Relaxed surfaces of Ti16Cu11P16S8 (P-3m1)

Miller indices refer to the conventional cell with roughly a = 7.1 Å, c = 17.7 Å. A slab's termination, or an adsorbate's site, needn't be the most stable one. Unless it was free, the lattice is the bulk crystal's, which may come from another functional.

A (0001) slab with H2O added as an adsorbate (Cu22H2OP32S16Ti32), relaxed in r2SCAN with the first 51 atoms held:
105
Lattice="7.1618 0 0 0 12.4046 0 0 0 32.3795" pbc="T T F"
Cu 5.381 3.121 6.573
Cu 1.789 9.28 6.575
Cu 3.584 12.394 6.554
S 3.563 2.078 7.436
S 1.767 11.376 7.444
S 7.155 2.062 7.508
S 5.377 5.174 7.53
S 3.584 8.278 7.518
S 7.161 8.269 7.536
S 5.367 11.374 7.491
S 1.792 5.168 7.578
Ti 7.128 0.005 8.874
Ti 1.768 3.1 8.87
Ti 0.019 6.193 8.865
Ti 3.567 6.206 8.867
Ti 5.367 9.341 8.874
Ti 3.609 12.394 9.049
Ti 5.391 3.09 9.053
Ti 1.801 9.299 9.055
P 1.779 1.04 10.377
P 5.383 1.022 10.429
P 0.015 4.137 10.403
P 3.567 4.124 10.39
P 1.794 7.223 10.399
P 5.372 7.24 10.354
P 3.598 10.337 10.426
P 7.147 10.365 10.386
Ti 3.591 6.199 11.842
Ti 7.155 6.209 11.846
Ti 0.013 0 11.875
Ti 3.57 0.004 11.889
Ti 1.791 3.1 11.866
Ti 5.373 3.114 11.88
Ti 1.78 9.298 11.872
Ti 5.386 9.289 11.858
P 0.002 2.065 13.304
P 3.581 2.07 13.305
P 1.791 5.172 13.285
P 5.373 5.175 13.291
P 0.001 8.267 13.297
P 3.584 8.269 13.285
P 1.789 11.368 13.304
P 5.375 11.368 13.297
Cu 1.791 1.032 14.173
Cu 5.373 1.03 14.175
Cu 0.004 4.137 14.159
Cu 3.58 4.141 14.161
Cu 1.796 7.235 14.16
Cu 5.37 7.239 14.16
Cu 3.585 10.336 14.17
Cu 7.16 10.336 14.172
Cu -0.001 2.062 15.718
Cu 3.584 2.066 15.72
Cu 1.792 5.173 15.704
Cu 5.372 5.171 15.706
Cu 0.004 8.271 15.71
Cu 3.58 8.271 15.708
Cu 1.789 11.367 15.719
Cu 5.376 11.371 15.72
P 1.792 1.027 16.588
P 5.372 1.031 16.593
P 0.001 4.133 16.574
P 3.583 4.137 16.575
P 1.794 7.238 16.584
P 5.371 7.24 16.577
P 0.002 10.336 16.596
P 3.582 10.339 16.583
Ti 0.008 0 18.036
Ti 1.792 3.089 17.997
Ti 5.373 3.104 18.012
Ti 3.594 6.202 18.005
Ti 7.151 6.198 17.992
Ti 1.805 9.318 18.025
Ti 5.36 9.309 18.015
Ti 3.576 12.395 18.032
P 3.597 2.066 19.475
P 7.148 2.079 19.488
P 1.803 5.18 19.45
P 5.36 5.161 19.503
P 3.572 8.243 19.493
P 0.011 8.27 19.454
P 1.791 11.373 19.516
P 5.374 11.38 19.484
Ti 1.812 3.108 20.823
Ti 0.03 6.217 20.828
Ti 5.382 9.305 20.871
Ti 3.6 0.014 21.003
Ti 7.147 0.001 21.001
Ti 5.347 3.105 21.011
Ti 3.547 6.198 21.001
Ti 1.785 9.261 20.987
S 5.371 1.035 22.316
S 0.012 10.326 22.331
S 3.57 10.335 22.31
S 1.796 1.028 22.359
S 3.575 4.143 22.374
S 7.143 4.126 22.444
S 1.788 7.235 22.388
S 5.348 7.234 22.437
Cu 1.8 3.086 23.303
Cu 0.006 6.213 23.322
Cu 5.373 9.269 23.395
H 4.519 10.856 25.087
H 6.045 10.953 25.075
O 5.32 10.324 25.186

A (0001) slab with NH3 added as an adsorbate (Cu22H3NP32S16Ti32), relaxed in r2SCAN with the first 51 atoms held:
106
Lattice="7.1618 0 0 0 12.4046 0 0 0 32.3795" pbc="T T F"
Cu 5.381 3.121 6.573
Cu 1.789 9.28 6.575
Cu 3.584 12.394 6.554
S 3.563 2.078 7.436
S 1.767 11.376 7.444
S 7.155 2.062 7.508
S 5.377 5.174 7.53
S 3.584 8.278 7.518
S 7.161 8.269 7.536
S 5.367 11.374 7.491
S 1.792 5.168 7.578
Ti 7.128 0.005 8.874
Ti 1.768 3.1 8.87
Ti 0.019 6.193 8.865
Ti 3.567 6.206 8.867
Ti 5.367 9.341 8.874
Ti 3.609 12.394 9.049
Ti 5.391 3.09 9.053
Ti 1.801 9.299 9.055
P 1.779 1.04 10.377
P 5.383 1.022 10.429
P 0.015 4.137 10.403
P 3.567 4.124 10.39
P 1.794 7.223 10.399
P 5.372 7.24 10.354
P 3.598 10.337 10.426
P 7.147 10.365 10.386
Ti 3.591 6.199 11.842
Ti 7.155 6.209 11.846
Ti 0.013 0 11.875
Ti 3.57 0.004 11.889
Ti 1.791 3.1 11.866
Ti 5.373 3.114 11.88
Ti 1.78 9.298 11.872
Ti 5.386 9.289 11.858
P 0.002 2.065 13.304
P 3.581 2.07 13.305
P 1.791 5.172 13.285
P 5.373 5.175 13.291
P 0.001 8.267 13.297
P 3.584 8.269 13.285
P 1.789 11.368 13.304
P 5.375 11.368 13.297
Cu 1.791 1.032 14.173
Cu 5.373 1.03 14.175
Cu 0.004 4.137 14.159
Cu 3.58 4.141 14.161
Cu 1.796 7.235 14.16
Cu 5.37 7.239 14.16
Cu 3.585 10.336 14.17
Cu 7.16 10.336 14.172
Cu 3.584 2.066 15.72
Cu 7.161 2.062 15.718
Cu 1.792 5.174 15.703
Cu 5.372 5.172 15.706
Cu 0.005 8.271 15.71
Cu 3.58 8.271 15.708
Cu 1.789 11.366 15.72
Cu 5.377 11.37 15.721
P 1.792 1.026 16.588
P 5.372 1.03 16.593
P 0 4.133 16.572
P 3.583 4.137 16.574
P 1.795 7.239 16.585
P 5.371 7.242 16.577
P 0.001 10.336 16.597
P 3.583 10.339 16.584
Ti 0.008 -0.001 18.038
Ti 1.791 3.09 17.995
Ti 5.373 3.102 18.009
Ti 3.595 6.203 18.005
Ti 7.15 6.198 17.99
Ti 1.806 9.321 18.026
Ti 5.36 9.31 18.017
Ti 3.575 12.393 18.033
P 1.804 5.181 19.448
P 3.596 2.066 19.473
P 7.147 2.08 19.487
P 5.36 5.158 19.5
P 3.572 8.243 19.495
P 0.013 8.271 19.453
P 1.79 11.373 19.519
P 5.374 11.379 19.486
Ti 1.812 3.109 20.819
Ti 0.028 6.22 20.82
Ti 5.384 9.301 20.888
Ti 3.601 0.017 21.004
Ti 7.145 0.001 21.002
Ti 5.344 3.102 21.01
Ti 3.548 6.2 20.999
Ti 1.785 9.258 20.989
S 5.37 1.039 22.312
S 0.004 10.324 22.334
S 3.578 10.336 22.305
S 1.795 1.029 22.358
S 3.574 4.144 22.377
S 7.14 4.123 22.443
S 1.789 7.234 22.396
S 5.355 7.238 22.424
Cu 1.798 3.088 23.298
Cu 0.008 6.204 23.309
Cu 5.374 9.321 23.422
N 5.23 9.733 25.385
H 4.305 10.107 25.564
H 5.901 10.454 25.626
H 5.376 8.949 26.009

A (0001) slab with NH3 added as an adsorbate (Cu22H3NP32S16Ti32), relaxed in r2SCAN with the first 51 atoms held:
106
Lattice="7.1618 0 0 0 12.4046 0 0 0 32.3795" pbc="T T F"
Cu 5.381 3.121 6.573
Cu 1.789 9.28 6.575
Cu 3.584 12.394 6.554
S 3.563 2.078 7.436
S 1.767 11.376 7.444
S 7.155 2.062 7.508
S 5.377 5.174 7.53
S 3.584 8.278 7.518
S 7.161 8.269 7.536
S 5.367 11.374 7.491
S 1.792 5.168 7.578
Ti 7.128 0.005 8.874
Ti 1.768 3.1 8.87
Ti 0.019 6.193 8.865
Ti 3.567 6.206 8.867
Ti 5.367 9.341 8.874
Ti 3.609 12.394 9.049
Ti 5.391 3.09 9.053
Ti 1.801 9.299 9.055
P 1.779 1.04 10.377
P 5.383 1.022 10.429
P 0.015 4.137 10.403
P 3.567 4.124 10.39
P 1.794 7.223 10.399
P 5.372 7.24 10.354
P 3.598 10.337 10.426
P 7.147 10.365 10.386
Ti 3.591 6.199 11.842
Ti 7.155 6.209 11.846
Ti 0.013 0 11.875
Ti 3.57 0.004 11.889
Ti 1.791 3.1 11.866
Ti 5.373 3.114 11.88
Ti 1.78 9.298 11.872
Ti 5.386 9.289 11.858
P 0.002 2.065 13.304
P 3.581 2.07 13.305
P 1.791 5.172 13.285
P 5.373 5.175 13.291
P 0.001 8.267 13.297
P 3.584 8.269 13.285
P 1.789 11.368 13.304
P 5.375 11.368 13.297
Cu 1.791 1.032 14.173
Cu 5.373 1.03 14.175
Cu 0.004 4.137 14.159
Cu 3.58 4.141 14.161
Cu 1.796 7.235 14.16
Cu 5.37 7.239 14.16
Cu 3.585 10.336 14.17
Cu 7.16 10.336 14.172
Cu 3.586 2.069 15.719
Cu 7.161 2.068 15.715
Cu 1.794 5.167 15.709
Cu 5.371 5.164 15.71
Cu 0.002 8.269 15.712
Cu 3.582 8.267 15.708
Cu 1.79 11.373 15.718
Cu 5.375 11.374 15.716
P 1.793 1.038 16.583
P 5.374 1.036 16.593
P 0.003 4.134 16.581
P 3.581 4.134 16.59
P 1.792 7.231 16.576
P 5.372 7.228 16.579
P 0.003 10.34 16.588
P 3.581 10.338 16.577
Ti 0.018 0.014 18.023
Ti 3.571 0.001 18.013
Ti 1.785 3.097 18.024
Ti 5.38 3.113 18.024
Ti 0.001 6.193 18.016
Ti 3.58 6.196 18.019
Ti 1.796 9.295 18.008
Ti 5.367 9.295 17.993
P 3.594 2.069 19.481
P 7.155 2.073 19.505
P 1.787 5.174 19.488
P 5.375 5.183 19.51
P 0.014 8.258 19.462
P 3.567 8.257 19.463
P 1.792 11.35 19.494
P 5.378 11.39 19.454
Ti 5.372 9.323 20.787
Ti 1.849 3.103 20.919
Ti 3.596 12.402 20.949
Ti 5.31 3.116 20.964
Ti 0.024 6.219 20.98
Ti 3.55 6.217 20.982
Ti 1.789 9.283 20.986
Ti 0.001 12.337 20.964
S 1.856 0.987 22.347
S 1.791 7.248 22.314
S 3.572 10.342 22.323
S 5.31 0.987 22.388
S 3.525 4.116 22.363
S 5.367 7.31 22.394
S 0.012 10.333 22.359
S 0.078 4.209 22.477
Cu 0.005 2.05 22.738
Cu 5.325 5.193 23.123
Cu 5.363 9.394 23.286
N 5.227 5.204 25.179
H 4.979 4.288 25.536
H 4.521 5.859 25.493
H 6.11 5.473 25.597
